Relaxed structures: I4/mmm ZrAl3(001) on Fm-3m CaS(100)

1 cell of ZrAl3(001) on 1 of CaS(100), with [100] along [011]; the film is strained by +0.6% and +0.6% in the plane and −0.3% along its normal. The learned potential PET-MAD placed the film on the substrate, for up to three pairs of terminations. DFT then relaxed up to 6 Å on each side of the interface, with the rest of the substrate held and the rest of the film rigid, and the same atoms of each slab alone.

The interface (12 Al, 7 Ca, 7 S and 4 Zr atoms), relaxed in r2SCAN+rVV10:
30
Lattice="4.0193 0 0 0 4.0193 0 0 0 48" pbc="T T F"
S 2.013 2.008 6.682
Ca 0.003 4.017 6.764
Ca 2.012 2.009 9.522
S 0.001 4.019 9.557
Ca 0 0 12.38
S 2.01 2.01 12.38
S 0 0 15.222
Ca 2.01 2.01 15.222
Ca 0 0 18.064
S 2.01 2.01 18.064
S 4.016 0.001 20.891
Ca 2.006 2.011 20.9
Ca 4.012 0.003 23.691
S 2.002 2.012 23.748
Zr 1.999 2.013 26.436
Al 4.008 0.004 26.703
Al 1.998 0.004 28.585
Al 4.008 2.014 28.585
Zr 1.998 2.014 30.633
Al 4.008 0.004 30.732
Al 1.999 0.007 32.887
Al 4.006 2.012 32.886
Al 1.997 2.014 35.019
Zr 4.007 0.004 35.137
Al 1.994 0.003 37.145
Al 4 2.014 37.145
Zr 4.004 0.004 39.171
Al 1.992 2.014 39.271
Al 1.992 0.003 41.36
Al 4.006 2.013 41.359

The strained slab of I4/mmm ZrAl3(001) alone (12 Al and 4 Zr atoms), relaxed in r2SCAN+rVV10:
16
Lattice="4.0193 0 0 0 4.0193 0 0 0 28" pbc="T T F"
Al 4.002 0.005 6.558
Zr 1.992 2.015 6.688
Al 1.992 0.005 8.654
Al 4.002 2.015 8.654
Zr 1.992 2.015 10.694
Al 4.002 0.005 10.787
Al 1.993 0.008 12.959
Al 4.001 2.013 12.958
Al 1.992 2.015 15.091
Zr 4.002 0.005 15.209
Al 1.989 0.004 17.216
Al 3.994 2.015 17.217
Zr 3.998 0.005 19.242
Al 1.987 2.015 19.343
Al 1.987 0.004 21.432
Al 4 2.014 21.431

The interface (12 Al, 7 Ca, 7 S and 4 Zr atoms), relaxed in r2SCAN+rVV10:
30
Lattice="4.0193 0 0 0 4.0193 0 0 0 48" pbc="T T F"
S 2.013 2.008 6.652
Ca 0.003 4.017 6.734
Ca 2.012 2.009 9.492
S 0.001 4.019 9.527
Ca 0 0 12.35
S 2.01 2.01 12.35
S 0 0 15.192
Ca 2.01 2.01 15.192
Ca 0 0 18.034
S 2.01 2.01 18.034
S 0 0.003 20.858
Ca 2.009 2.014 20.863
Ca 4.019 0.033 23.67
S 2.009 2.029 23.723
Al 2.009 1.867 26.349
Al 4.019 3.883 26.681
Al 4.019 1.846 28.636
Zr 2.009 3.853 28.705
Al 2.009 1.843 30.775
Al 4.019 3.856 30.78
Zr 2.009 3.853 32.808
Al 4.019 1.843 32.925
Al 2.01 1.845 35.058
Al 4.018 3.85 35.057
Al 2.011 3.851 37.141
Zr 0.003 1.841 37.31
Al 2.01 1.843 39.322
Al 0.001 3.852 39.322
Zr 4.017 1.841 41.27
Al 2.006 3.854 41.454

The strained slab of I4/mmm ZrAl3(001) alone (12 Al and 4 Zr atoms), relaxed in r2SCAN+rVV10:
16
Lattice="4.0193 0 0 0 4.0193 0 0 0 28" pbc="T T F"
Al 2.01 1.849 6.574
Al 0 3.859 6.574
Al 0 1.849 8.665
Zr 2.01 3.859 8.714
Al 2.01 1.85 10.78
Al 0 3.859 10.779
Zr 2.011 3.859 12.789
Al 0.001 1.849 12.906
Al 2.012 1.851 15.039
Al 0 3.856 15.038
Al 2.013 3.858 17.122
Zr 0.005 1.848 17.291
Al 2.011 1.849 19.302
Al 0.002 3.859 19.302
Zr 4.019 1.847 21.251
Al 2.008 3.86 21.435
